Relaxed surfaces of GaAlO3 (C2/m)

Miller indices refer to the conventional cell with roughly a = 12.0 Å, b = 3.0 Å, c = 5.7 Å, beta = 104.0°. A slab's termination, or an adsorbate's site, needn't be the most stable one. Unless it was free, the lattice is the bulk crystal's, which may come from another functional.

A (11-2) slab (10 Al, 10 Ga and 30 O atoms), relaxed in r2SCAN:
50
Lattice="6.1809 0 0 2.7808 7.7421 0 0 0 24.2267" pbc="T T F"
O 7.009 2.331 7.71
O 3.436 3.672 7.753
O 2.179 5.861 7.857
O 4.162 1.072 8.028
Ga 1.517 4.074 8.053
Al 4.003 5.412 8.131
Al 5.008 2.726 8.213
O 5.706 4.519 8.155
O 4.623 7.125 8.232
Ga 2.236 1.228 8.296
Ga 7.531 7.189 8.873
O 7.58 4.07 9.923
O 6.122 0.048 9.983
O 5.119 2.869 10
O 4.069 5.349 10.016
O 2.343 1.185 10.171
Al 5.851 4.586 10.182
O 6.341 6.477 10.183
Al 4.516 7.194 10.156
Ga 5.557 1.433 11.031
Ga 2.723 4.536 11.048
Al 2.435 1.482 12.009
O 5.882 4.801 12.013
O 2.145 5.969 12.068
O 4.755 7.282 12.051
O 4.25 0.722 12.176
O 6.86 2.036 12.159
O 3.124 3.203 12.213
Al 6.57 6.522 12.218
Ga 6.282 3.468 13.178
Ga 3.448 6.572 13.196
O 2.664 1.527 14.044
Al 3.154 3.418 14.045
Al 4.489 0.811 14.07
O 6.662 6.82 14.055
O 0.102 0.214 14.244
O 4.936 2.656 14.211
O 3.886 5.135 14.227
O 1.425 3.935 14.304
Ga 1.474 0.816 15.354
Ga 6.769 6.777 15.931
O 4.382 0.879 15.995
Al 3.997 5.278 16.014
Al 5.002 2.593 16.096
O 3.299 3.486 16.072
Ga 7.488 3.931 16.174
O 4.844 6.933 16.199
O 6.826 2.144 16.37
O 5.569 4.333 16.473
O 8.177 5.674 16.517

A (20-1) slab (6 Al, 6 Ga and 18 O atoms), relaxed in r2SCAN:
30
Lattice="2.9544 0 0 1.4772 7.2015 0 0 0 27.8261" pbc="T T F"
O 2.954 0.974 7.71
O 1.477 3.41 8.136
Al 1.477 1.654 8.196
O 2.954 5.971 8.565
Ga 2.954 4.212 8.913
Ga 1.477 6.865 9.417
O 1.477 1.025 9.946
O 2.954 3.313 10.588
O 1.477 5.551 10.774
Al 1.477 2.286 11.418
Al 2.954 4.884 11.727
O 2.954 1.573 12.344
O 1.477 3.883 12.62
O 2.954 6.319 12.849
Ga 2.954 0.049 13.344
Ga 1.477 3.778 14.483
O 2.954 4.71 14.977
O 1.477 7.146 15.206
O 1.477 2.254 15.482
Al 2.954 6.145 16.099
Al 2.954 1.541 16.408
O 1.477 5.478 17.052
O 1.477 0.515 17.238
O 2.954 2.802 17.88
Ga 1.477 4.164 18.409
Ga 2.954 6.817 18.913
O 2.954 5.058 19.262
Al 2.954 2.173 19.63
O 2.954 0.417 19.69
O 1.477 2.853 20.116

A (11-3) slab (14 Al, 14 Ga and 42 O atoms), relaxed in r2SCAN:
70
Lattice="6.1809 0 0 -2.694 9.9577 0 0 0 25.7691" pbc="T T F"
O 1.908 0.07 7.304
O 2.417 8.98 7.543
O 0.356 7.514 7.931
Al 0.612 9.288 7.94
Ga 2.209 7.159 8.14
O 1.625 5.313 8.23
Ga -2.237 9.774 8.318
O 3.945 6.398 8.44
Ga -0.192 5.834 8.625
O 4.989 4.152 8.919
Al 3.191 4.646 8.862
O -0.071 1.52 9.004
O 2.829 2.838 8.986
O 3.728 0.298 9.442
Al 4.408 2.032 9.417
O -1.641 8.861 9.91
Ga 1.339 2.274 9.973
O 2.233 7.562 10.027
Al 3.984 7.109 10.249
O -0.543 6.27 10.475
O 3.377 5.144 10.634
O 0.741 3.868 10.721
Ga 1.491 9.032 10.787
Al -1.024 4.429 10.889
O 4.536 2.674 11.08
O 1.732 1.266 11.504
Ga 1.99 4.699 11.75
Al -1.557 9.478 11.673
O 2.819 9.941 11.7
O -2.043 7.555 12.115
O 0.175 8.701 12.064
O 1.449 6.312 12.411
Ga 4.897 1.526 12.45
Al -0.3 6.814 12.451
O -0.916 5.056 12.623
O 2.416 3.617 13.146
Al 1.8 1.859 13.318
Ga 2.783 7.147 13.319
O 0.05 2.361 13.358
O 3.542 1.118 13.654
O -1.37 9.929 13.705
Ga -0.491 3.974 14.019
O 2.167 8.69 14.069
Al 0.363 9.152 14.096
O -0.233 7.407 14.266
O 3.144 5.999 14.689
Al 2.523 4.244 14.88
O 0.758 4.805 15.048
Ga 3.495 9.599 14.982
O 4.304 3.529 15.135
O 2.042 2.403 15.295
Al 3.696 1.564 15.52
O 5.447 1.111 15.742
Ga 0.16 6.399 15.796
O 0.446 9.769 15.859
O -2.228 8.375 16.328
Al 3.272 6.641 16.352
O 2.691 4.521 16.85
O -1.33 5.835 16.783
O 1.57 7.153 16.765
Al 4.489 4.027 16.907
Ga 1.691 2.839 17.144
O 3.735 2.275 17.329
O -0.126 3.36 17.539
Ga 1.043 8.856 17.451
Ga 5.472 1.514 17.629
O 1.143 1.159 17.838
Al -1.807 9.343 17.829
O 2.569 9.65 18.226
O -0.409 8.603 18.465
